Relaxed structures from a DFT study of Cl at the Σ9 (114)[1-10] symmetric tilt grain boundary in bcc Mo

They can include metastable forms and reference structures, such as a clean host or a free molecule. Learned potentials proposed many of the starting structures, and made any amorphous part.

A periodic cell (1 Cl and 143 Mo atoms), relaxed in r2SCAN with the first 20 atoms held:
144
Lattice="8.9117 0 0 0 9.4523 0 0 0 27.2938" pbc="T T T"
Mo 1.114 3.699 0.082
Mo 5.57 3.699 0.082
Mo 3.342 8.425 0.082
Mo 7.798 8.425 0.082
Mo 1.114 1.07 0.304
Mo 5.57 1.07 0.304
Mo 3.342 5.796 0.304
Mo 7.798 5.796 0.304
Mo 3.342 3.192 1.466
Mo 7.798 3.192 1.466
Mo 1.114 7.918 1.466
Mo 5.57 7.918 1.466
Mo 3.342 0.528 25.355
Mo 7.798 0.528 25.355
Mo 1.114 5.255 25.355
Mo 5.57 5.255 25.355
Mo 3.342 3.078 26.033
Mo 7.798 3.078 26.033
Mo 1.114 7.804 26.033
Mo 5.57 7.804 26.033
Mo 3.341 0.627 2.087
Mo 7.798 0.63 2.084
Mo 1.115 5.356 2.085
Mo 5.569 5.355 2.087
Mo 1.113 2.665 2.859
Mo 5.57 2.665 2.86
Mo 3.342 7.392 2.864
Mo 7.799 7.393 2.866
Mo 1.114 0.068 3.553
Mo 5.57 0.069 3.554
Mo 3.341 4.791 3.556
Mo 7.797 4.792 3.555
Mo 3.34 2.137 4.35
Mo 1.114 6.861 4.346
Mo 5.566 6.862 4.345
Mo 7.796 2.136 4.353
Mo 1.112 4.263 5.045
Mo 5.567 4.264 5.044
Mo 3.34 8.988 5.048
Mo 7.796 8.988 5.044
Mo 1.112 1.636 5.812
Mo 5.568 1.633 5.812
Mo 3.338 6.356 5.822
Mo 7.794 6.355 5.822
Mo 3.338 3.746 6.533
Mo 7.793 3.747 6.52
Mo 1.108 8.473 6.522
Mo 5.571 8.472 6.519
Mo 3.339 1.101 7.314
Mo 7.795 1.107 7.327
Mo 1.102 5.828 7.311
Mo 5.567 5.83 7.307
Mo 1.11 3.222 8.022
Mo 5.566 3.223 8.015
Mo 3.339 7.936 8.021
Mo 7.793 7.943 8.016
Mo 1.117 0.579 8.768
Mo 5.557 0.586 8.774
Mo 3.324 5.314 8.786
Mo 7.805 5.313 8.792
Mo 3.331 2.707 9.496
Mo 7.81 2.689 9.46
Mo 1.107 7.428 9.491
Mo 5.566 7.434 9.486
Mo 5.591 4.797 10.243
Mo 3.332 0.049 10.275
Mo 7.803 0.031 10.291
Mo 1.087 4.778 10.294
Mo 5.528 2.124 10.95
Mo 1.108 2.169 10.962
Mo 3.332 6.914 10.986
Mo 7.79 6.928 10.993
Mo 3.301 4.214 11.68
Mo 1.113 8.937 11.698
Mo 5.561 8.928 11.714
Cl 6.956 3.918 12.188
Mo 7.808 1.62 12.348
Mo 3.335 1.651 12.39
Mo 1.126 6.404 12.362
Mo 5.521 6.443 12.359
Mo 1.095 1.043 13.72
Mo 5.582 1.009 13.739
Mo 7.817 5.666 13.663
Mo 3.343 5.759 13.721
Mo 7.803 8.302 13.944
Mo 3.348 8.373 14.023
Mo 1.228 3.65 14.085
Mo 5.505 3.611 14.226
Mo 3.339 1.495 15.13
Mo 7.814 1.532 15.115
Mo 1.089 6.233 15.092
Mo 5.595 6.232 15.11
Mo 1.11 8.811 15.725
Mo 5.582 8.809 15.727
Mo 3.334 4.099 15.763
Mo 7.815 4.093 15.777
Mo 1.118 2.046 16.525
Mo 5.572 2.051 16.524
Mo 3.348 6.779 16.508
Mo 7.804 6.774 16.5
Mo 1.117 4.66 17.232
Mo 5.576 4.662 17.244
Mo 3.346 9.374 17.216
Mo 7.8 9.374 17.205
Mo 3.345 2.575 18.014
Mo 7.804 2.578 18.01
Mo 1.115 7.305 17.992
Mo 5.576 7.3 18
Mo 5.576 0.449 18.703
Mo 1.116 0.453 18.703
Mo 3.343 5.186 18.71
Mo 7.803 5.185 18.709
Mo 1.116 3.085 19.477
Mo 5.573 3.085 19.474
Mo 3.344 7.812 19.468
Mo 7.803 7.81 19.467
Mo 3.344 0.976 20.185
Mo 7.801 0.973 20.184
Mo 1.119 5.706 20.192
Mo 5.572 5.709 20.193
Mo 3.345 3.624 20.979
Mo 7.801 3.623 20.976
Mo 1.118 8.348 20.973
Mo 5.572 8.35 20.972
Mo 1.116 1.51 21.681
Mo 5.572 1.509 21.683
Mo 3.343 6.238 21.682
Mo 7.8 6.238 21.681
Mo 1.117 4.136 22.436
Mo 5.571 4.136 22.437
Mo 3.344 8.862 22.434
Mo 7.801 8.863 22.433
Mo 3.343 2.016 23.153
Mo 7.799 2.016 23.152
Mo 1.116 6.744 23.154
Mo 5.572 6.744 23.154
Mo 3.344 4.678 23.94
Mo 7.8 4.678 23.939
Mo 1.115 9.403 23.938
Mo 5.572 9.403 23.938
Mo 1.116 2.554 24.649
Mo 3.344 7.28 24.65
Mo 5.572 2.554 24.65
Mo 7.799 7.28 24.651

A periodic cell (1 Cl and 144 Mo atoms), relaxed in r2SCAN with the first 20 atoms held:
145
Lattice="8.9117 0 0 0 9.4523 0 0 0 27.2938" pbc="T T T"
Mo 1.114 3.699 0.082
Mo 5.57 3.699 0.082
Mo 3.342 8.425 0.082
Mo 7.798 8.425 0.082
Mo 1.114 1.07 0.304
Mo 5.57 1.07 0.304
Mo 3.342 5.796 0.304
Mo 7.798 5.796 0.304
Mo 3.342 3.192 1.466
Mo 7.798 3.192 1.466
Mo 1.114 7.918 1.466
Mo 5.57 7.918 1.466
Mo 3.342 0.528 25.355
Mo 7.798 0.528 25.355
Mo 1.114 5.255 25.355
Mo 5.57 5.255 25.355
Mo 3.342 3.078 26.033
Mo 7.798 3.078 26.033
Mo 1.114 7.804 26.033
Mo 5.57 7.804 26.033
Mo 3.351 0.624 2.076
Mo 7.806 0.623 2.077
Mo 1.122 5.352 2.069
Mo 5.578 5.352 2.07
Mo 1.126 2.658 2.844
Mo 5.582 2.656 2.844
Mo 3.354 7.384 2.849
Mo 7.808 7.384 2.849
Mo 1.13 0.06 3.542
Mo 5.586 0.058 3.542
Mo 3.359 4.784 3.54
Mo 7.814 4.784 3.54
Mo 3.362 2.125 4.327
Mo 7.817 2.126 4.328
Mo 1.134 6.854 4.321
Mo 5.59 6.853 4.324
Mo 1.138 4.253 5.017
Mo 5.593 4.252 5.021
Mo 3.367 8.974 5.027
Mo 7.821 8.975 5.027
Mo 1.141 1.617 5.779
Mo 5.598 1.617 5.784
Mo 3.372 6.346 5.787
Mo 7.823 6.346 5.789
Mo 3.375 3.729 6.493
Mo 7.829 3.73 6.495
Mo 1.146 8.457 6.494
Mo 5.599 8.453 6.499
Mo 3.377 1.077 7.279
Mo 7.832 1.078 7.283
Mo 1.149 5.824 7.258
Mo 5.606 5.815 7.275
Mo 1.152 3.202 7.965
Mo 5.61 3.195 7.974
Mo 3.38 7.917 7.996
Mo 7.833 7.918 7.996
Mo 1.152 0.558 8.738
Mo 5.609 0.563 8.742
Mo 3.392 5.298 8.739
Mo 7.833 5.297 8.742
Mo 3.396 2.679 9.437
Mo 7.842 2.682 9.444
Mo 1.153 7.411 9.449
Mo 5.613 7.411 9.469
Mo 3.389 0.019 10.236
Mo 7.837 0.023 10.246
Mo 1.165 4.794 10.159
Mo 5.632 4.77 10.233
Mo 1.17 2.13 10.879
Mo 5.622 2.133 10.934
Mo 3.387 6.896 10.971
Mo 7.855 6.894 10.97
Mo 3.471 4.213 11.626
Mo 7.825 4.19 11.643
Mo 1.161 8.926 11.714
Mo 5.611 8.896 11.677
Mo 3.399 1.582 12.324
Mo 7.82 1.585 12.321
Mo 1.165 6.397 12.357
Mo 5.634 6.352 12.387
Mo 1.342 3.802 12.921
Mo 5.587 3.654 13.454
Mo 1.157 1.038 13.694
Mo 5.562 1.019 13.7
Mo 7.809 5.71 13.75
Mo 3.384 5.758 13.765
Mo 7.821 8.315 13.925
Mo 3.283 8.373 13.93
Cl 0.303 3.078 14.761
Mo 3.381 1.565 15.118
Mo 1.097 6.228 15.147
Mo 5.544 6.273 15.136
Mo 7.654 1.38 15.171
Mo 1.083 8.787 15.717
Mo 3.318 4.116 15.832
Mo 5.509 8.813 15.763
Mo 7.623 4.204 15.947
Mo 5.525 2.066 16.539
Mo 3.3 6.785 16.532
Mo 7.756 6.791 16.544
Mo 1.128 2 16.629
Mo 3.312 9.376 17.224
Mo 7.763 9.361 17.242
Mo 1.094 4.693 17.323
Mo 5.477 4.678 17.281
Mo 3.31 2.584 18.048
Mo 1.079 7.312 18.027
Mo 5.53 7.322 18.025
Mo 7.743 2.576 18.076
Mo 5.531 0.458 18.733
Mo 1.088 0.439 18.755
Mo 3.303 5.199 18.765
Mo 7.757 5.205 18.784
Mo 1.084 3.083 19.512
Mo 5.533 3.091 19.509
Mo 3.312 7.818 19.495
Mo 7.763 7.813 19.508
Mo 3.317 0.979 20.205
Mo 7.769 0.978 20.209
Mo 1.084 5.711 20.221
Mo 5.537 5.711 20.217
Mo 3.318 3.625 21.007
Mo 7.771 3.626 21.011
Mo 1.089 8.353 20.997
Mo 5.545 8.353 20.994
Mo 1.093 1.511 21.706
Mo 5.548 1.51 21.703
Mo 3.321 6.245 21.711
Mo 7.775 6.246 21.713
Mo 1.095 4.139 22.456
Mo 5.553 4.139 22.456
Mo 3.324 8.864 22.45
Mo 7.78 8.865 22.453
Mo 3.328 2.018 23.165
Mo 7.783 2.017 23.168
Mo 1.1 6.746 23.168
Mo 5.554 6.745 23.168
Mo 3.334 4.68 23.956
Mo 7.789 4.678 23.957
Mo 1.107 9.405 23.951
Mo 5.561 9.405 23.951
Mo 1.11 2.552 24.663
Mo 5.564 2.552 24.663
Mo 3.337 7.281 24.666
Mo 7.792 7.282 24.663

A periodic cell (1 Cl and 144 Mo atoms), relaxed in r2SCAN with the first 20 atoms held:
145
Lattice="8.9117 0 0 0 9.4523 0 0 0 27.2938" pbc="T T T"
Mo 1.114 3.699 0.082
Mo 5.57 3.699 0.082
Mo 3.342 8.425 0.082
Mo 7.798 8.425 0.082
Mo 1.114 1.07 0.304
Mo 5.57 1.07 0.304
Mo 3.342 5.796 0.304
Mo 7.798 5.796 0.304
Mo 3.342 3.192 1.466
Mo 7.798 3.192 1.466
Mo 1.114 7.918 1.466
Mo 5.57 7.918 1.466
Mo 3.342 0.528 25.355
Mo 7.798 0.528 25.355
Mo 1.114 5.255 25.355
Mo 5.57 5.255 25.355
Mo 3.342 3.078 26.033
Mo 7.798 3.078 26.033
Mo 1.114 7.804 26.033
Mo 5.57 7.804 26.033
Mo 3.342 0.634 2.077
Mo 7.799 0.635 2.075
Mo 1.114 5.359 2.075
Mo 5.571 5.359 2.074
Mo 3.344 7.398 2.847
Mo 7.8 7.399 2.845
Mo 1.115 2.673 2.852
Mo 5.572 2.672 2.852
Mo 1.116 0.077 3.544
Mo 5.572 0.077 3.544
Mo 3.344 4.8 3.546
Mo 7.799 4.803 3.547
Mo 3.343 2.149 4.336
Mo 7.799 2.15 4.336
Mo 1.117 6.875 4.33
Mo 5.569 6.875 4.331
Mo 1.117 4.276 5.03
Mo 5.57 4.277 5.029
Mo 3.343 9.005 5.031
Mo 7.799 9.008 5.029
Mo 1.118 1.655 5.793
Mo 5.567 1.655 5.793
Mo 3.342 6.378 5.79
Mo 7.799 6.378 5.775
Mo 3.342 3.76 6.519
Mo 7.798 3.761 6.512
Mo 1.115 8.498 6.506
Mo 5.569 8.497 6.505
Mo 3.343 1.134 7.303
Mo 7.798 1.129 7.286
Mo 1.118 5.856 7.284
Mo 5.565 5.856 7.284
Mo 1.11 3.239 7.998
Mo 5.574 3.239 7.998
Mo 3.342 7.967 7.998
Mo 7.797 7.97 7.972
Mo 1.125 0.633 8.749
Mo 3.342 5.342 8.75
Mo 7.797 5.374 8.7
Mo 5.557 0.633 8.751
Mo 3.341 2.735 9.506
Mo 7.797 2.735 9.492
Mo 1.121 7.463 9.456
Mo 5.563 7.464 9.456
Mo 7.798 0.094 10.154
Mo 1.152 4.832 10.225
Mo 5.532 4.832 10.227
Mo 3.342 0.083 10.258
Mo 7.798 6.963 10.936
Mo 1.116 2.244 10.992
Mo 5.569 2.244 10.991
Mo 3.343 6.932 10.981
Mo 7.8 4.403 11.494
Mo 1.19 8.933 11.637
Mo 5.494 8.933 11.64
Mo 3.341 4.245 11.708
Mo 3.341 1.665 12.401
Mo 1.115 6.392 12.376
Mo 5.568 6.391 12.376
Cl 7.799 0.378 12.472
Mo 7.792 2.645 13.102
Mo 1.132 1.02 13.717
Mo 5.548 1.022 13.718
Mo 7.796 5.634 13.723
Mo 3.339 5.768 13.731
Mo 3.338 8.363 14.025
Mo 1.226 3.616 14.07
Mo 5.449 3.617 14.068
Mo 7.793 8.211 14.232
Mo 3.338 1.477 15.139
Mo 1.111 6.199 15.132
Mo 5.565 6.198 15.133
Mo 7.795 1.413 15.265
Mo 7.794 4.048 15.804
Mo 3.338 4.07 15.795
Mo 1.12 8.768 15.773
Mo 5.556 8.768 15.773
Mo 3.339 6.739 16.544
Mo 1.12 2.003 16.563
Mo 5.557 2.003 16.562
Mo 7.794 6.7 16.558
Mo 1.12 4.608 17.245
Mo 5.558 4.609 17.245
Mo 3.339 9.335 17.248
Mo 7.795 9.311 17.291
Mo 3.34 2.538 18.032
Mo 7.796 2.532 18.041
Mo 1.115 7.256 18.032
Mo 5.564 7.256 18.032
Mo 1.117 0.414 18.737
Mo 5.563 0.414 18.737
Mo 7.796 5.143 18.745
Mo 3.34 5.151 18.743
Mo 1.114 3.051 19.499
Mo 5.566 3.05 19.499
Mo 3.34 7.778 19.496
Mo 7.796 7.776 19.498
Mo 3.341 0.948 20.212
Mo 7.796 0.949 20.218
Mo 1.114 5.671 20.207
Mo 5.567 5.671 20.207
Mo 3.341 3.596 20.995
Mo 7.797 3.597 20.998
Mo 1.114 8.321 20.995
Mo 5.569 8.322 20.994
Mo 1.115 1.487 21.7
Mo 5.568 1.486 21.7
Mo 3.341 6.216 21.703
Mo 7.797 6.213 21.705
Mo 1.115 4.117 22.452
Mo 5.569 4.117 22.452
Mo 3.342 8.843 22.451
Mo 7.798 8.842 22.452
Mo 3.342 2.003 23.166
Mo 7.797 2.002 23.167
Mo 1.115 6.728 23.163
Mo 5.569 6.728 23.163
Mo 3.343 4.666 23.948
Mo 7.798 4.666 23.947
Mo 1.115 9.392 23.949
Mo 5.57 9.391 23.948
Mo 1.115 2.545 24.659
Mo 5.571 2.544 24.659
Mo 3.343 7.271 24.661
Mo 7.799 7.27 24.661

A periodic cell (1 Cl and 144 Mo atoms), relaxed in r2SCAN with the first 20 atoms held:
145
Lattice="8.9117 0 0 0 9.4523 0 0 0 27.2938" pbc="T T T"
Mo 1.114 3.699 0.082
Mo 5.57 3.699 0.082
Mo 3.342 8.425 0.082
Mo 7.798 8.425 0.082
Mo 1.114 1.07 0.304
Mo 5.57 1.07 0.304
Mo 3.342 5.796 0.304
Mo 7.798 5.796 0.304
Mo 3.342 3.192 1.466
Mo 7.798 3.192 1.466
Mo 1.114 7.918 1.466
Mo 5.57 7.918 1.466
Mo 3.342 0.528 25.355
Mo 7.798 0.528 25.355
Mo 1.114 5.255 25.355
Mo 5.57 5.255 25.355
Mo 3.342 3.078 26.033
Mo 7.798 3.078 26.033
Mo 1.114 7.804 26.033
Mo 5.57 7.804 26.033
Mo 3.351 0.621 2.074
Mo 7.807 0.622 2.074
Mo 1.123 5.348 2.071
Mo 5.578 5.348 2.072
Mo 1.127 2.65 2.843
Mo 5.581 2.651 2.842
Mo 3.353 7.378 2.843
Mo 7.81 7.378 2.844
Mo 1.131 0.052 3.539
Mo 5.584 0.052 3.54
Mo 3.357 4.778 3.538
Mo 7.815 4.777 3.537
Mo 3.361 2.117 4.326
Mo 7.819 2.116 4.324
Mo 1.136 6.843 4.324
Mo 5.589 6.843 4.324
Mo 1.136 4.241 5.018
Mo 5.595 4.241 5.018
Mo 3.366 8.965 5.024
Mo 7.822 8.965 5.021
Mo 1.142 1.603 5.781
Mo 5.597 1.606 5.779
Mo 3.369 6.334 5.78
Mo 7.827 6.335 5.778
Mo 3.372 3.713 6.491
Mo 7.831 3.715 6.487
Mo 1.144 8.44 6.497
Mo 5.6 8.438 6.494
Mo 3.372 1.066 7.283
Mo 7.832 1.064 7.273
Mo 1.152 5.797 7.274
Mo 5.603 5.797 7.272
Mo 1.155 3.181 7.971
Mo 5.606 3.175 7.968
Mo 3.376 7.902 7.993
Mo 7.836 7.898 7.977
Mo 1.159 0.542 8.739
Mo 5.598 0.524 8.714
Mo 3.385 5.283 8.727
Mo 7.842 5.288 8.712
Mo 3.38 2.665 9.445
Mo 7.857 2.653 9.416
Mo 1.158 7.398 9.467
Mo 5.609 7.392 9.464
Mo 1.212 4.758 10.212
Mo 5.597 4.776 10.178
Mo 3.375 9.448 10.249
Mo 7.836 9.43 10.212
Mo 5.561 2.068 10.847
Mo 1.162 2.127 10.947
Mo 3.389 6.867 10.978
Mo 7.843 6.875 10.965
Mo 7.979 4.256 11.534
Mo 3.376 4.178 11.648
Mo 1.183 8.877 11.687
Mo 5.593 8.859 11.722
Mo 7.948 1.388 12.309
Mo 3.311 1.617 12.364
Mo 1.144 6.338 12.367
Mo 5.596 6.317 12.357
Cl 6.421 3.102 12.727
Mo 5.535 1.03 13.748
Mo 7.794 5.721 13.747
Mo 3.317 5.753 13.728
Mo 1.133 1.017 13.754
Mo 3.362 8.373 13.938
Mo 7.766 8.328 13.999
Mo 1.095 3.645 14.058
Mo 5.337 3.744 14.566
Mo 1.063 6.278 15.119
Mo 3.29 1.536 15.161
Mo 7.784 1.546 15.163
Mo 5.524 6.316 15.159
Mo 5.533 8.859 15.738
Mo 7.775 4.137 15.841
Mo 1.074 8.832 15.772
Mo 3.213 4.151 15.863
Mo 3.3 6.815 16.542
Mo 7.75 6.812 16.545
Mo 1.065 2.066 16.553
Mo 5.519 2.066 16.601
Mo 3.303 9.4 17.24
Mo 7.761 9.404 17.23
Mo 1.057 4.689 17.269
Mo 5.524 4.709 17.342
Mo 1.073 7.334 18.025
Mo 5.536 7.334 18.049
Mo 3.294 2.598 18.06
Mo 7.759 2.602 18.053
Mo 1.079 0.477 18.734
Mo 5.536 0.471 18.737
Mo 3.297 5.215 18.758
Mo 7.766 5.215 18.755
Mo 1.079 3.103 19.51
Mo 5.538 3.111 19.517
Mo 3.308 7.832 19.495
Mo 7.768 7.834 19.495
Mo 3.312 0.992 20.213
Mo 7.77 0.992 20.208
Mo 1.084 5.728 20.22
Mo 5.539 5.737 20.237
Mo 3.316 3.64 21.006
Mo 7.772 3.642 21.004
Mo 1.091 8.366 20.995
Mo 5.545 8.371 21
Mo 1.092 1.524 21.704
Mo 5.549 1.523 21.708
Mo 3.319 6.255 21.707
Mo 7.778 6.256 21.707
Mo 3.323 8.874 22.449
Mo 7.781 8.874 22.45
Mo 1.098 4.148 22.455
Mo 5.553 4.149 22.458
Mo 3.327 2.026 23.167
Mo 7.785 2.025 23.166
Mo 1.1 6.754 23.169
Mo 5.556 6.755 23.173
Mo 3.333 4.685 23.954
Mo 7.791 4.685 23.954
Mo 1.106 9.411 23.95
Mo 5.562 9.412 23.952
Mo 1.109 2.557 24.663
Mo 5.565 2.559 24.663
Mo 3.337 7.286 24.66
Mo 7.794 7.285 24.661

A periodic cell (1 Cl and 143 Mo atoms), relaxed in r2SCAN with the first 20 atoms held:
144
Lattice="8.9117 0 0 0 9.4523 0 0 0 27.2938" pbc="T T T"
Mo 1.114 3.699 0.082
Mo 5.57 3.699 0.082
Mo 3.342 8.425 0.082
Mo 7.798 8.425 0.082
Mo 1.114 1.07 0.304
Mo 5.57 1.07 0.304
Mo 3.342 5.796 0.304
Mo 7.798 5.796 0.304
Mo 3.342 3.192 1.466
Mo 7.798 3.192 1.466
Mo 1.114 7.918 1.466
Mo 5.57 7.918 1.466
Mo 3.342 0.528 25.355
Mo 7.798 0.528 25.355
Mo 1.114 5.255 25.355
Mo 5.57 5.255 25.355
Mo 3.342 3.078 26.033
Mo 7.798 3.078 26.033
Mo 1.114 7.804 26.033
Mo 5.57 7.804 26.033
Mo 3.343 0.624 2.084
Mo 7.799 0.624 2.084
Mo 1.115 5.35 2.082
Mo 5.57 5.351 2.083
Mo 1.117 2.658 2.86
Mo 5.571 2.657 2.858
Mo 3.342 7.385 2.856
Mo 7.8 7.384 2.856
Mo 1.115 0.058 3.552
Mo 5.571 0.056 3.553
Mo 3.345 4.784 3.552
Mo 7.799 4.784 3.551
Mo 3.343 2.123 4.344
Mo 7.799 2.124 4.343
Mo 1.117 6.853 4.345
Mo 5.571 6.851 4.343
Mo 1.116 4.249 5.037
Mo 5.571 4.247 5.04
Mo 3.346 8.975 5.043
Mo 7.8 8.975 5.042
Mo 1.117 1.611 5.813
Mo 5.573 1.614 5.806
Mo 3.345 6.342 5.803
Mo 7.798 6.343 5.802
Mo 3.345 3.726 6.514
Mo 7.8 3.727 6.513
Mo 1.116 8.45 6.519
Mo 5.571 8.45 6.522
Mo 3.343 1.078 7.313
Mo 7.801 1.077 7.31
Mo 1.117 5.81 7.306
Mo 5.572 5.808 7.312
Mo 1.115 3.196 7.998
Mo 5.57 3.191 8.01
Mo 3.34 7.92 8.018
Mo 7.806 7.921 8.012
Mo 1.12 0.561 8.795
Mo 5.571 0.557 8.77
Mo 3.338 5.293 8.759
Mo 7.798 5.294 8.756
Mo 3.351 2.684 9.48
Mo 7.796 2.679 9.467
Mo 1.116 7.407 9.485
Mo 5.571 7.404 9.493
Mo 1.129 4.75 10.248
Mo 3.347 0.006 10.282
Mo 7.799 0.002 10.281
Mo 5.559 4.751 10.278
Mo 1.132 2.121 10.923
Mo 5.571 2.138 10.969
Mo 3.337 6.872 10.982
Mo 7.81 6.876 10.97
Mo 7.774 4.204 11.621
Mo 3.359 4.188 11.685
Mo 5.577 8.899 11.709
Mo 1.12 8.913 11.81
Mo 7.753 1.594 12.342
Mo 3.38 1.614 12.355
Mo 1.12 6.381 12.374
Mo 5.582 6.355 12.383
Mo 5.577 1.006 13.738
Mo 1.155 1.133 13.744
Cl 0.073 3.379 13.744
Mo 3.346 5.765 13.736
Mo 7.773 5.75 13.742
Mo 3.316 8.397 13.848
Mo 7.832 8.365 13.799
Mo 5.41 3.626 13.882
Mo 3.37 1.546 15.144
Mo 1.113 6.317 15.128
Mo 5.577 6.301 15.102
Mo 7.754 1.549 15.153
Mo 1.113 8.849 15.662
Mo 3.345 4.129 15.782
Mo 5.575 8.84 15.762
Mo 7.77 4.15 15.863
Mo 5.564 2.071 16.527
Mo 3.331 6.801 16.513
Mo 7.803 6.808 16.528
Mo 1.123 2.063 16.57
Mo 5.547 4.676 17.203
Mo 3.342 9.386 17.206
Mo 7.794 9.388 17.205
Mo 1.127 4.679 17.251
Mo 3.347 2.606 18.019
Mo 7.789 2.607 18.031
Mo 1.111 7.332 18.013
Mo 5.566 7.33 18.001
Mo 1.113 0.482 18.692
Mo 5.569 0.477 18.716
Mo 3.333 5.213 18.73
Mo 7.795 5.216 18.736
Mo 1.111 3.11 19.492
Mo 5.567 3.107 19.477
Mo 3.335 7.835 19.471
Mo 7.801 7.837 19.477
Mo 3.341 0.994 20.181
Mo 7.797 0.992 20.184
Mo 1.113 5.727 20.191
Mo 5.567 5.723 20.179
Mo 3.341 3.64 20.986
Mo 7.796 3.64 20.987
Mo 1.114 8.364 20.98
Mo 5.569 8.364 20.976
Mo 1.112 1.519 21.68
Mo 5.568 1.523 21.685
Mo 3.343 6.252 21.69
Mo 7.794 6.252 21.691
Mo 1.114 4.148 22.442
Mo 5.568 4.146 22.44
Mo 3.342 8.874 22.435
Mo 7.796 8.875 22.437
Mo 3.341 2.023 23.154
Mo 7.797 2.023 23.154
Mo 1.114 6.753 23.152
Mo 5.569 6.752 23.152
Mo 3.343 4.685 23.945
Mo 7.798 4.685 23.945
Mo 1.114 9.412 23.944
Mo 5.569 9.409 23.942
Mo 1.115 2.559 24.649
Mo 5.57 2.558 24.653
Mo 3.342 7.286 24.654
Mo 7.799 7.285 24.655

A periodic cell (1 Cl and 143 Mo atoms), relaxed in r2SCAN with the first 20 atoms held:
144
Lattice="8.9117 0 0 0 9.4523 0 0 0 27.2938" pbc="T T T"
Mo 1.114 3.699 0.082
Mo 5.57 3.699 0.082
Mo 3.342 8.425 0.082
Mo 7.798 8.425 0.082
Mo 1.114 1.07 0.304
Mo 5.57 1.07 0.304
Mo 3.342 5.796 0.304
Mo 7.798 5.796 0.304
Mo 3.342 3.192 1.466
Mo 7.798 3.192 1.466
Mo 1.114 7.918 1.466
Mo 5.57 7.918 1.466
Mo 3.342 0.528 25.355
Mo 7.798 0.528 25.355
Mo 1.114 5.255 25.355
Mo 5.57 5.255 25.355
Mo 3.342 3.078 26.033
Mo 7.798 3.078 26.033
Mo 1.114 7.804 26.033
Mo 5.57 7.804 26.033
Mo 3.342 0.623 2.094
Mo 7.798 0.623 2.094
Mo 1.115 5.349 2.09
Mo 5.57 5.349 2.09
Mo 1.115 2.658 2.866
Mo 5.57 2.659 2.866
Mo 3.344 7.385 2.86
Mo 7.799 7.385 2.862
Mo 1.116 0.057 3.564
Mo 5.571 0.057 3.563
Mo 3.342 4.784 3.566
Mo 7.798 4.782 3.562
Mo 3.342 2.125 4.355
Mo 7.798 2.124 4.356
Mo 1.114 6.852 4.351
Mo 5.57 6.852 4.351
Mo 1.114 4.248 5.054
Mo 5.571 4.248 5.054
Mo 3.342 8.972 5.064
Mo 7.798 8.975 5.056
Mo 1.114 1.616 5.822
Mo 5.569 1.616 5.822
Mo 3.342 6.341 5.815
Mo 7.798 6.347 5.817
Mo 3.342 3.724 6.539
Mo 7.798 3.725 6.541
Mo 1.116 8.456 6.541
Mo 5.567 8.457 6.541
Mo 3.341 1.08 7.321
Mo 7.797 1.079 7.332
Mo 1.119 5.816 7.32
Mo 5.563 5.816 7.32
Mo 1.112 3.195 8.023
Mo 5.569 3.195 8.022
Mo 7.797 7.922 8.028
Mo 3.341 7.936 8.067
Mo 1.112 0.566 8.805
Mo 5.568 0.567 8.805
Mo 3.341 5.304 8.783
Mo 7.796 5.29 8.78
Mo 3.341 2.666 9.473
Mo 7.796 2.675 9.516
Mo 1.109 7.402 9.505
Mo 5.572 7.401 9.505
Mo 3.342 0.023 10.32
Mo 7.797 0.023 10.286
Mo 5.571 4.75 10.269
Mo 1.111 4.75 10.269
Mo 1.124 2.154 11.016
Mo 5.561 2.155 11.017
Mo 3.341 6.894 11.012
Mo 7.797 6.883 10.99
Mo 3.341 4.144 11.663
Mo 7.797 4.179 11.706
Mo 1.094 8.843 11.723
Mo 5.589 8.844 11.721
Mo 7.798 1.616 12.384
Mo 1.11 6.29 12.377
Mo 5.574 6.29 12.377
Cl 3.341 1.961 12.607
Mo 1.169 1.038 13.671
Mo 5.517 1.036 13.671
Mo 3.343 5.696 13.716
Mo 7.798 5.783 13.707
Mo 3.337 8.274 13.827
Mo 7.797 8.438 13.93
Mo 1.023 3.722 14.117
Mo 5.659 3.723 14.117
Mo 7.796 1.539 15.08
Mo 3.342 1.592 15.081
Mo 1.119 6.292 15.115
Mo 5.563 6.293 15.115
Mo 7.797 4.127 15.732
Mo 1.112 8.869 15.677
Mo 5.57 8.87 15.678
Mo 3.341 4.141 15.777
Mo 1.115 2.084 16.494
Mo 5.566 2.084 16.496
Mo 3.342 6.822 16.505
Mo 7.797 6.823 16.495
Mo 1.111 4.692 17.23
Mo 5.571 4.692 17.229
Mo 3.341 9.408 17.17
Mo 7.797 9.412 17.181
Mo 3.341 2.602 17.979
Mo 7.797 2.602 17.982
Mo 1.114 7.343 17.995
Mo 5.568 7.343 17.995
Mo 1.115 0.484 18.681
Mo 5.567 0.484 18.681
Mo 3.341 5.216 18.703
Mo 7.797 5.21 18.696
Mo 1.115 3.11 19.463
Mo 5.567 3.111 19.463
Mo 3.342 7.84 19.456
Mo 7.798 7.841 19.451
Mo 3.341 0.997 20.164
Mo 7.798 0.998 20.168
Mo 1.112 5.732 20.182
Mo 5.571 5.732 20.182
Mo 3.342 3.641 20.96
Mo 7.798 3.642 20.964
Mo 1.114 8.37 20.966
Mo 5.571 8.37 20.967
Mo 1.114 1.526 21.67
Mo 5.57 1.526 21.67
Mo 3.342 6.254 21.673
Mo 7.798 6.254 21.674
Mo 1.114 4.151 22.429
Mo 5.571 4.151 22.429
Mo 3.343 8.877 22.426
Mo 7.798 8.877 22.425
Mo 3.342 2.027 23.144
Mo 7.798 2.026 23.146
Mo 1.113 6.756 23.148
Mo 5.571 6.755 23.149
Mo 3.342 4.684 23.934
Mo 7.799 4.683 23.934
Mo 1.115 9.412 23.934
Mo 5.57 9.412 23.935
Mo 1.116 2.559 24.646
Mo 5.57 2.56 24.645
Mo 3.343 7.286 24.645
Mo 7.799 7.287 24.644
